Relaxed crystal structures

Ca2HgZnS4 (I-42m), relaxed in HSE06:
{"group": "I-42m", "cell": {"a": 5.972, "c": 11.96}, "sites": [["Ca", "4d", 0, 0.5, 0.25], ["Hg", "2a", 0, 0, 0], ["Zn", "2b", 0, 0, 0.5], ["S", "8i", 0.2345, 0.2345, 0.3894]]}

Ca2HgCdS4 (I-42m), relaxed in HSE06:
{"group": "I-42m", "cell": {"a": 6.139, "c": 12.028}, "sites": [["Ca", "4d", 0, 0.5, 0.25], ["Hg", "2a", 0, 0, 0], ["Cd", "2b", 0, 0, 0.5], ["S", "8i", 0.2487, 0.2487, 0.3839]]}
